Relaxed structures: LaNiSnSi

Superlattices of LaNiSnSi and LaNiSnGe were built with (001) interfaces. Each has n planes of Si and then n of Ge, and n was varied. Indices refer to the conventional cell of the ordered crystal (Cmcm). Each stands free: its atoms and lattice relaxed, so the two kinds of layer share one in-plane lattice. The two pure crystals are given unstrained, in the same structure.

La2Ni2Sn2SiGe (Amm2), 1 + 1 superlattice, relaxed in PBEsol (GPAW):
{"group": "Amm2", "cell": {"a": 4.363, "b": 4.298, "c": 17.531}, "sites": [["Ge", "2a", 0, 0, 0.7493], ["La", "2a", 0, 0, 0.1201], ["La", "2b", 0.5, 0, 0.8797], ["Ni", "2a", 0, 0, 0.3076], ["Ni", "2b", 0.5, 0, 0.6926], ["Si", "2b", 0.5, 0, 0.2506], ["Sn", "2a", 0, 0, 0.4507], ["Sn", "2b", 0.5, 0, 0.5494]]}

LaNiSnGe (Cmcm), relaxed in PBEsol (GPAW):
{"group": "Cmcm", "cell": {"a": 4.339, "b": 17.512, "c": 4.399}, "sites": [["Ge", "4c", 0, 0.2507, 0.25], ["La", "4c", 0, 0.1195, 0.75], ["Ni", "4c", 0, 0.3087, 0.75], ["Sn", "4c", 0, 0.451, 0.75]]}
